Relaxed structures: amorphous Si62Al38 oxynitride with 15% N

A learned potential made each cell by melting and quenching, and DFT then relaxed it at 0 K.

A cell of the glass, with its volume free (Al14N10O54Si24), relaxed in r2SCAN+rVV10:
102
Lattice="10.6235 0 0 0 10.6235 0 0 0 10.6235" pbc="T T T"
O 9.016 4.782 0.074
O 1.097 5.191 0.121
O 6.158 10.554 0.051
O 1.301 2.367 0.24
O 6.664 3.67 0.188
Al 2.021 0.486 0.406
O 9.235 2.179 0.41
Si 5.621 6.628 0.35
N 4.849 8.048 0.441
Si 10.317 5.773 0.519
O 3.67 0.989 0.583
O 3.8 3.89 0.551
N 7.313 7.035 0.562
O 2.44 9.232 0.704
Si 5.084 0.527 1.116
Al 7.472 5.134 1.062
Al 6.468 8.791 1.487
O 5.653 5.618 1.725
O 5.727 1.783 1.937
O 10.253 5.846 2.136
O 1.445 0.4 2.213
Al 9.178 2.634 2.169
O 7.882 9.628 2.183
O 5.114 9.892 2.194
O 8.068 4.057 2.326
Al 2.055 9.342 2.489
O 0.176 2.642 2.728
O 0.897 8.144 2.734
O 8.246 1.482 3.048
O 6.272 7.889 3.158
Si 0.166 6.842 3.309
Si 0.864 1.4 3.444
Al 5.387 6.217 3.401
Si 5.949 1.774 3.523
Si 7.913 10.574 3.465
O 3.886 7.251 3.758
Al 4.834 8.921 3.765
O 3.219 9.779 3.815
Si 7.639 4.346 3.904
O 6.432 0.351 4.129
O 6.409 3.237 4.097
O 1.4 6.066 4.141
O 10.366 0.494 4.194
O 9.463 7.153 4.156
O 4.477 1.929 4.283
N 6.889 5.73 4.287
Al 7.758 7.337 4.439
O 9.127 4.053 4.458
O 3.981 5.047 4.646
N 1.937 1.675 4.708
Si 2.874 6.335 4.759
O 8.514 9.749 4.786
Al 3.389 0.591 4.854
Al 4.661 3.467 5.249
O 5.518 8.845 5.371
O 0.517 8.989 5.406
Si 9.985 10.137 5.417
Si 9.542 3.859 6.007
Si 1.704 2.389 6.202
O 0.48 3.447 6.182
N 2.49 7.109 6.332
N 7.685 7.588 6.314
O 3.85 0.166 6.423
N 8.508 2.588 6.468
O 3.202 3.164 6.477
O 5.76 3.133 6.552
O 9.207 5.248 6.716
Si 1.07 8.098 6.661
Si 6.288 8.398 6.688
N 9.949 0.148 7.066
Si 8.874 6.746 7.212
O 10.384 7.388 7.265
O 1.618 1.351 7.448
Si 7.06 2.889 7.434
O 4.061 5.343 7.521
O 4.865 7.858 7.52
Si 9.042 1.494 7.624
Si 3.556 6.859 7.71
O 1.542 9.257 7.717
O 6.271 9.73 7.738
Al 4.429 9.828 7.655
Si 3.61 3.843 7.963
Si 0.819 0.05 8.055
O 7.457 4.071 8.432
N 7.553 1.467 8.524
O 9.937 2.46 8.741
O 8.262 6.752 8.696
O 2.26 3.849 8.772
O 4.782 3.158 8.889
O 2.975 7.321 9.171
O 3.745 9.808 9.214
Al 7.098 10.422 9.206
N 0.608 0.281 9.73
O 8.238 9.201 9.698
Al 8.214 3.28 9.801
O 5.284 5.572 9.814
Si 8.469 7.644 10.025
Si 10.59 1.799 10.112
Si 3.492 8.553 10.208
Si 5.124 3.991 10.266
Al 2.18 3.885 10.515
O 9.96 7.258 10.571

A cell of the glass, with its volume free (Al15N9O55Si23), relaxed in r2SCAN+rVV10:
102
Lattice="10.7371 0 0 0 10.7371 0 0 0 10.7371" pbc="T T T"
O 0.556 6.612 0.093
O 3.104 1.834 0.176
O 8.166 3.296 0.346
Al 7.429 4.812 0.478
Si 0.425 3.103 0.598
O 8.669 6.063 0.811
O 1.02 9.54 0.829
N 5.36 0.651 0.985
Si 10.25 6.061 1.145
O 9.584 8.295 1.232
Al 3.396 7.525 1.29
Al 7.888 7.856 1.264
Si 3.951 1.442 1.473
O 10.49 4.36 1.456
Si 4.754 4.583 1.498
O 0.982 2.21 1.843
Si 10.519 9.46 1.838
N 6.338 4.351 1.947
O 4.78 8.542 1.929
O 9.933 0.232 2.022
N 4.271 6.094 2.093
Al 5.799 10.027 2.095
O 7.455 9.419 2.189
O 3.934 3.085 2.33
O 2.125 7.739 2.368
O 6.912 6.992 2.476
O 3.291 0.497 2.606
Si 0.058 1.317 2.828
O 10.7 6.265 2.772
Si 5.384 7.176 2.824
O 8.598 4.829 3.319
Al 10.21 4.391 3.354
Si 0.944 7.505 3.368
O 0.064 8.858 3.376
Si 7.13 4.261 3.459
O 9.863 2.492 3.553
O 1.957 4.349 3.695
O 0.974 0.612 3.92
Si 3.302 3.392 3.887
O 5.852 10.266 3.878
O 7.239 2.68 3.966
Al 7.593 9.683 3.97
Si 2.576 0.516 4.108
O 8.527 0.331 4.283
O 5.195 7.722 4.384
Si 8.537 1.897 4.531
O 2.979 2.022 4.63
O 4.397 4.149 4.729
O 1.5 6.862 4.745
O 6.587 5.089 4.783
Al 4.684 9.384 4.832
Si 1.562 5.277 5.026
N 3.067 10.032 5.1
O 10.699 4.751 5.152
O 7.746 8.355 5.209
Si 5.389 4.798 5.87
O 8.99 2.195 6.017
Al 6.219 7.578 6.105
O 2.473 4.855 6.211
O 9.788 6.855 6.306
O 5.13 6.261 6.501
O 5.444 9.216 6.479
Si 8.728 8.051 6.588
Si 9.934 5.279 6.663
O 9.64 9.356 6.758
O 8.487 4.726 6.935
Al 2.819 10.149 6.928
O 6.988 0.54 7.062
O 4.29 0.621 7.319
N 5.608 3.853 7.311
O 1.237 10.654 7.297
Al 8.526 1.294 7.409
Si 5.71 10.469 7.548
N 7.425 7.592 7.594
O 0.319 4.943 7.761
O 3.196 8.681 7.845
Al 4.564 2.376 7.904
Al 2.046 4.648 7.877
Si 10.63 10.02 7.914
Al 7.349 4.119 8.073
O 9.661 0.476 8.417
N 3.044 3.212 8.45
O 8.225 2.634 8.595
O 3.115 5.95 8.562
Si 3.536 7.515 8.849
O 0.261 8.829 8.94
Al 4.893 5.117 8.991
O 5.117 7.122 9.1
Si 6.847 7.091 9.12
O 5.769 10.165 9.156
O 5.535 1.996 9.325
N 6.835 5.337 9.44
Si 8.633 2.131 10.131
Si 3.059 3.272 10.117
Si 6.088 0.738 10.159
O 2.869 7.883 10.343
O 7.715 0.806 10.376
O 10.247 2.153 10.42
O 7.198 7.958 10.409
Al 0.987 8.266 10.373
O 1.578 3.856 10.534
N 4.29 4.344 10.63

A cell of the glass, with its volume free (Al14N10O54Si24), relaxed in r2SCAN+rVV10:
102
Lattice="11.3805 0 0 0 11.3805 0 0 0 11.3805" pbc="T T T"
Al 4.743 8.96 0.035
Si 5.452 5.341 0.092
Al 8.367 5.958 0.186
Si 2.788 6.571 0.256
O 5.676 1.578 0.731
O 6.842 5.564 0.85
O 1.301 6.31 0.836
O 8.793 10.044 0.78
N 3.465 8.021 0.906
Si 4.465 0.511 1.002
O 10.256 2.468 1
N 4.106 5.628 1.069
O 8.937 7.374 1.141
N 4.962 10.354 1.124
Si 4.113 7.063 2.225
O 3.725 1.054 2.332
Si 8.609 10.609 2.273
O 8.896 0.844 2.391
Si 10.25 1.708 2.465
Al 1.076 6.628 2.526
Al 5.627 9.719 2.642
O 9.624 5.383 2.677
Si 9.388 6.978 2.679
O 0.146 0.87 2.901
N 5.493 7.869 2.914
O 7.209 10.303 2.964
N 10.957 7.631 3.08
N 2.806 6.67 3.277
O 9.725 9.967 3.297
O 0.891 5.073 3.567
O 8.166 7.377 3.668
Si 3.842 0.665 3.887
O 10.085 2.875 3.851
Si 10.913 9.09 3.875
O 3.194 3.855 4.036
Al 10.565 4.703 3.961
O 4.806 10.675 4.066
Si 2.45 5.304 4.19
Si 6.62 7.523 4.171
Al 0.742 0.221 4.48
O 2.448 0.396 4.546
O 4.671 1.818 4.713
N 0.484 9.805 4.981
O 6.616 8.829 5.248
O 8.545 1.223 5.293
Si 3.871 3.096 5.312
O 6.104 6.486 5.3
Si 9.943 2.113 5.42
O 10.37 5.424 5.478
Al 5.628 10.197 5.542
O 11.217 1.205 5.589
O 2.528 5.598 5.784
O 4.7 4.195 6.184
O 2.791 2.491 6.378
O 6.347 0.179 6.464
Si 7.976 0.498 6.579
O 0.42 7.395 6.61
O 9.635 3.051 6.667
Al 5.776 7.564 6.671
Al 0.752 9.091 6.73
Si 10.557 6.389 6.77
O 4.8 9.349 6.841
Si 3.682 5.305 6.907
O 9.227 7.297 7.017
O 8.767 10.596 7.075
O 2.279 9.474 7.549
N 4.383 6.671 7.574
Si 2.237 3.046 7.804
O 0.687 3 7.875
O 11.098 9.839 7.931
O 7.712 1.478 7.967
Al 10.561 3.727 7.989
O 2.938 4.474 8.099
O 10.577 5.423 8.096
O 6.846 7.933 8.057
Si 3.734 9.629 8.073
Al 5.992 0.486 8.255
Si 9.678 10.252 8.421
O 4.141 11.297 8.416
Al 8.514 7.522 8.533
O 2.732 2.077 9.014
O 6.704 10.662 9.147
Si 4.188 6.966 9.226
O 9.621 0.245 9.311
Si 8.724 1.554 9.3
Al 6.308 9.025 9.321
N 4.398 8.759 9.429
O 8.949 9.12 9.363
O 5.39 1.694 9.479
O 9.879 2.783 9.487
Si 3.789 1.09 9.57
O 2.81 6.55 9.997
O 5.374 6.289 10.113
O 8.407 6.961 10.165
N 7.903 2.183 10.663
O 5.587 3.843 10.795
Si 6.214 2.391 10.86
O 3.478 0.64 11.05
O 6.553 8.654 11.02
Si 9.37 3.079 11.152
Al 8.363 8.628 11.213
O 9.355 4.621 11.263

A cell of the glass, with its volume free (Al15N9O55Si23), relaxed in r2SCAN+rVV10:
102
Lattice="10.7608 0 0 0 10.7608 0 0 0 10.7608" pbc="T T T"
Si 8.193 5.335 0.098
Al 8.252 0.533 0.344
O 0.922 3.405 0.465
Si 1.146 8.483 0.485
N 2.544 1.18 0.67
Si 2.418 2.877 0.665
Al 3.917 8.119 0.654
O 6.759 5.669 0.789
N 6.639 8.442 0.773
N 4.327 9.899 1.012
O 9.111 4.498 1.174
Al 10.266 3.117 1.318
N 9.12 1.7 1.385
O 2.36 7.908 1.351
O 0.113 9.164 1.543
O 6.937 0.394 1.584
Si 5.895 9.791 1.561
Si 6.359 6.992 1.65
Si 3.355 0.268 1.866
O 4.709 6.867 1.881
O 2.684 3.209 2.264
Si 7.959 1.823 2.584
O 4.327 1.163 2.801
O 7.52 3.386 2.833
O 2.167 10.408 2.819
O 4.865 4.245 2.992
Si 0.783 9.601 2.982
O 10.624 3.641 3.084
Al 9.107 4.682 3.089
O 7.064 6.843 3.096
O 5.636 9.247 3.094
O 9.712 6.288 3.246
Al 4.072 5.83 3.272
O 2.293 5.529 3.417
Al 4.041 2.705 3.516
Al 1.606 3.877 3.51
O 10.401 10.586 3.644
Al 8.564 7.367 3.857
O 0.904 8.309 3.881
O 8.063 9.169 3.867
Al 6.313 4.221 4.05
N 8.08 1.174 4.153
Al 1.747 6.931 4.371
Si 6.442 9.36 4.436
Si 9.036 10.532 4.454
O 3.546 7.338 4.635
O 5.735 2.621 4.695
O 2.654 3.004 4.733
O 7.954 4.802 4.687
O 5.289 5.683 4.833
O 6.071 10.715 5.156
Si 6.724 1.436 5.284
O 6.081 8.187 5.534
Si 4.839 7.051 5.582
O 0.986 6.179 5.744
O 8.671 7.133 5.704
O 8.954 10.039 5.939
Si 8.247 5.566 6.111
O 3.595 0.844 6.386
Al 2.601 2.296 6.436
O 0.367 8.618 6.557
O 7.1 1.721 6.798
O 0.921 1.899 6.837
Al 9.388 8.569 6.821
O 9.303 4.69 6.933
O 6.877 5.595 6.967
Si 0.806 7.147 7.012
O 4.651 7.244 7.207
O 3.049 9.155 7.46
O 3.268 3.37 7.643
Si 3.865 10.572 7.595
Al 6.247 8.568 7.784
N 5.495 10.206 7.938
O 2.086 6.841 7.963
O 10.198 6.996 8.004
O 9.99 0.114 8.095
Si 0.046 1.544 8.111
Al 6.286 1.113 8.244
Si 3.366 7.766 8.223
N 8.081 8.911 8.178
O 9.621 2.606 8.45
Si 9.283 4.159 8.481
Si 6.515 5.514 8.582
O 5.064 4.907 8.83
Si 8.701 10.324 8.839
O 3.209 0.507 8.906
Si 4.234 3.472 8.923
O 5.351 2.32 8.998
O 6.551 7.133 8.976
N 7.822 4.605 9.311
O 10.459 4.903 9.344
O 7.682 0.784 9.377
O 0.861 1.368 9.485
Si 10.301 6.509 9.591
O 3.919 7.763 9.706
Si 2.066 0.425 10.004
Al 7.807 8.154 10.059
O 1.586 9.652 10.204
O 0.741 7.249 10.305
O 3.419 3.56 10.354
O 8.893 9.776 10.418
N 8.928 6.81 10.491

A cell of the glass, with its volume free (Al14N10O54Si24), relaxed in r2SCAN+rVV10:
102
Lattice="10.9514 0 0 0 10.9514 0 0 0 10.9514" pbc="T T T"
Al 3.987 1.121 0.02
O 6.898 8.873 0.013
O 8.632 6.954 0.096
O 0.216 8.124 0.405
O 2.422 0.564 0.535
Al 10.208 6.63 0.618
Si 5.519 9.411 0.574
Al 10.021 9.843 0.575
Al 4.532 4.252 0.974
N 4.556 8.076 1.034
O 7.056 1.851 1.089
O 10.42 4.849 1.124
O 2.653 4.247 1.289
O 8.63 10.568 1.638
O 5.858 9.952 2.149
O 10.928 10.186 2.11
Al 6.95 0.513 2.252
O 0.949 2.169 2.261
O 5.583 4.11 2.309
O 10.478 6.727 2.541
Si 1.969 3.383 2.555
Si 10.65 5.075 2.765
Al 5.183 8.328 2.789
Al 1.022 0.53 2.912
O 5.519 1.458 3.14
Si 9.444 10.469 3.125
O 1.121 4.601 3.28
O 3.187 2.801 3.361
O 9.405 4.451 3.44
Si 5.952 3.073 3.457
O 7.974 0.405 3.77
N 9.174 8.872 3.842
O 7.491 3.027 3.886
Si 10.512 7.772 3.92
N 2.524 0.054 3.964
O 10.491 0.515 3.982
N 6.392 7.619 3.988
O 1.027 8.355 4.02
Al 3.93 1.421 4.1
O 4.009 8.24 4.217
Al 2.48 9.138 4.527
Si 8.688 3.724 4.693
Si 7.671 8.474 4.705
O 5.157 3.256 4.834
O 10.257 6.608 5.042
Si 5.178 7.406 5.215
O 6.886 9.779 5.317
Si 7.582 0.273 5.444
O 4.702 5.929 5.441
O 9.648 2.74 5.46
Al 10.291 1.141 5.649
O 8.207 4.959 5.645
Si 2.48 0.279 5.821
Al 4.416 4.34 5.926
N 3.927 1.181 5.954
O 8.116 7.606 6.011
O 6.624 1.378 6.132
Si 9.019 6.288 6.073
O 8.982 0.127 6.156
O 2.733 4.149 6.154
O 2.543 9.652 6.194
N 1.058 1.046 6.295
O 5.446 7.979 6.722
Si 5.206 1.816 6.86
O 5.114 3.457 7.389
Si 1.992 4.34 7.524
O 1.241 5.761 7.596
O 9.567 6.088 7.565
Si 0.796 1.677 7.812
O 0.804 3.288 7.792
O 10.23 1.281 8.157
Si 5.962 8.275 8.223
O 6.389 9.856 8.304
O 5.267 1.218 8.388
Si 10.903 6.218 8.411
O 2.987 4.228 8.83
O 7.35 7.576 8.764
O 0.329 7.709 8.863
O 1.829 1.131 8.98
Si 6.153 0.178 9.237
Al 4.943 3.926 9.319
O 4.773 7.92 9.28
O 7.614 0.967 9.655
Al 9.465 1.134 9.65
O 6.6 3.496 9.83
O 10.587 5.422 9.85
O 1.772 9.642 9.844
Si 1.294 8.143 10.09
Si 8.059 8.149 10.131
O 9.16 9.347 10.055
Si 1.442 0.207 10.254
O 2.511 7.139 10.377
N 9.184 2.804 10.488
O 0.877 3.2 10.507
Al 2.518 3.701 10.48
O 10.781 0.296 10.617
Si 7.511 2.5 10.641
Si 10.422 3.907 10.647
N 4.668 5.449 10.559
Si 4.185 7.053 10.583
N 5.192 10.804 10.614
N 4.137 2.837 10.704

A cell of the glass, with its volume free (Al14N10O54Si24), relaxed in r2SCAN+rVV10:
102
Lattice="10.7518 0 0 0 10.7518 0 0 0 10.7518" pbc="T T T"
O 3.569 9.042 0.102
Al 3.773 0.136 0.244
O 5.581 0.303 0.158
O 1.733 2.855 0.204
O 10.2 4.104 0.205
Si 3.392 3.396 0.377
Al 7.252 7.199 0.732
O 3.98 1.978 0.834
O 6.397 3.262 1.017
Si 0.257 7.859 1.028
Al 4.395 6.144 1.18
Al 5.74 1.713 1.335
O 3.505 4.628 1.381
O 6.183 5.849 1.392
O 9.811 8.876 1.532
Al 8.709 0.296 1.67
O 9.871 1.555 1.773
Al 9.914 4.763 1.799
O 10.632 6.388 1.799
Si 3.205 8.703 1.767
N 1.639 8.135 1.988
O 3.276 10.387 1.977
Si 6.737 4.424 2.065
O 7.098 0.853 2.211
N 4.387 7.619 2.305
O 8.293 4.605 2.405
O 7.626 7.901 2.443
O 1.456 1.408 3.018
O 4.909 1.399 2.996
Si 0.028 2.102 2.956
Si 9.073 8.578 2.963
N 0.235 3.823 3.105
Al 3.126 0.948 3.236
Al 0.839 7.062 3.294
O 5.779 4.203 3.38
Al 5.895 7.984 3.361
O 8.823 10.178 3.367
Si 6.156 0.456 3.558
O 5.783 9.683 3.588
O 3.128 3.437 3.819
O 10.118 7.824 3.893
Si 1.68 4.219 4.013
O 1.741 5.801 3.988
O 9.766 2.022 4.327
Si 4.596 3.953 4.45
O 3.281 0.455 4.84
Al 8.701 0.629 4.76
O 6.423 7.145 4.79
N 6.953 1.082 4.881
Al 10.024 3.744 5.086
O 4.167 5.344 5.116
O 1.095 3.706 5.515
O 9.519 5.373 5.45
O 5.057 2.919 5.591
O 2.742 7.447 5.821
O 9.389 10.724 6.136
Si 6.077 1.772 6.161
O 9.231 8.054 6.265
O 0.705 9.171 6.296
Si 3.349 0.528 6.423
Si 3.732 6.26 6.353
Si 6.443 7.325 6.402
Si 9.12 6.469 6.575
O 6.445 8.964 6.621
O 9.882 2.927 6.767
Si 2.082 8.548 6.843
Si 9.938 9.402 6.802
N 5.016 0.65 6.952
O 2.219 1.569 6.985
Al 0.94 2.69 6.979
O 5.011 6.91 7.045
O 3.02 9.817 6.993
O 7.214 2.466 7.083
N 7.567 6.358 7.247
O 3.151 5.322 7.551
Si 5.68 9.955 7.641
Si 8.595 2.73 7.866
O 9.999 6.219 8.012
O 1.861 7.739 8.191
O 9.776 9.637 8.414
O 4.675 9.089 8.605
O 9.042 1.439 8.688
O 6.827 10.444 8.685
O 0.825 2.776 8.837
O 8.476 4.026 8.756
Al 8.312 5.741 8.854
Al 0.64 6.824 8.961
Si 3.233 5.403 9.184
Si 9.447 0.092 9.465
O 3.776 3.887 9.641
N 1.555 5.362 9.636
O 2.725 0.709 9.723
Si 1.38 1.497 9.846
Si 4.696 8.157 9.922
O 0.157 0.533 10.141
Si 0.743 4.013 10.084
N 4.162 6.55 10.07
O 0.195 7.86 10.232
Si 6.795 10.051 10.263
O 8.312 6.379 10.441
N 6.253 8.46 10.607
N 8.353 10.513 10.729
